Crystal record: Ca6AlGaO2 (Fm-3m)

Ca6AlGaO2 was built from Ca3AlO (Pm-3m; itself a constructed crystal) by replacing 50% of the Al by Fe in an ordered pattern, then replacing Fe by Ga.

How was it computed?
Structure relaxed by r2SCAN in the program VASP. Also run on that structure: the hybrid HSE06 (VASP). Relaxed separately: PBEsol (Quantum ESPRESSO) and the machine-learned potential PET-OMat-S.

Computing times, on virtual CPUs of a shared Intel Xeon server
Method | k-points | One run
r2SCAN (VASP) | 7×7×7 | not given
PBEsol (Quantum ESPRESSO) | 7×7×7 | 2.3 min on 8 CPUs
LAK (VASP) | 7×7×7 | not given
MGGAC (VASP) | 7×7×7 | not given
HSE06 (VASP) | 6×6×6 | not given
PET-OMat-S | n/a | under 1 s on 1 CPU
One run is the wall time to compute the 10-atom cell from scratch, at fixed geometry with those k-points, plus any analysis of its bands, orbitals and charges, which differs between methods. HSE06 (VASP) takes its exact exchange from every second k-point along each axis.

HSE06 tends to make a metal's bands too wide and its moments too large, so a GGA is often nearer to measurement. The density of states is a broadened average over interpolated bands, and can be 20% or more from the value at the Fermi level itself.

Where are the atoms?
The crystal is cubic (Fm-3m). Its primitive cell in extended XYZ format, in Å:
10
Lattice="4.8071 0 4.8071 0 4.8071 4.8071 0 -4.8071 4.8071" pbc="T T T"
O 2.404 -2.404 7.211
O 2.404 2.404 7.211
Ga 0 0 0
Al 0 0 4.807
Ca 0 2.404 2.404
Ca 0 -2.404 2.404
Ca 2.404 0 2.404
Ca 2.404 0 7.211
Ca 2.404 -2.404 4.807
Ca 2.404 2.404 4.807

What does the calculation predict?
Formation energy (eV/atom): r2SCAN gives −1.465, PBEsol gives −1.378
Volume per atom (Å³): r2SCAN gives 22.22, PBEsol gives 21.55, PET-OMat-S gives 22.50
Bulk modulus (GPa): PET-OMat-S gives 51
Density of states at E_F (states/eV per atom): r2SCAN gives 0.67, HSE06 gives 0.56, PBEsol gives 0.74

It has no band gap in r2SCAN, and the states at the Fermi level are mainly Ca d and Ga p. It has none in HSE06 either.

What is known of its stability?
At 0 K, PET-OMat-S finds no imaginary vibration in a supercell of 80 atoms.